Relaxed crystal structures

PuPdSn (P-62m), relaxed in PBE:
{"group": "P-62m", "cell": {"a": 7.552, "c": 4.146}, "sites": [["Pu", "3g", 0.5849, 0, 0.5], ["Sn", "3f", 0.2526, 0, 0], ["Pd", "2c", "1/3", "2/3", 0], ["Pd", "1b", 0, 0, 0.5]]}

LaPuSn (I4/mmm), relaxed in PBE:
{"group": "I4/mmm", "cell": {"a": 4.666, "c": 17.433}, "sites": [["Pu", "4c", 0, 0.5, 0], ["La", "4e", 0, 0, 0.3292], ["Sn", "4e", 0, 0, 0.1361]]}

AcPuSn (I4/mmm), relaxed in PBE:
{"group": "I4/mmm", "cell": {"a": 4.783, "c": 17.799}, "sites": [["Pu", "4c", 0, 0.5, 0], ["Ac", "4e", 0, 0, 0.3281], ["Sn", "4e", 0, 0, 0.1308]]}
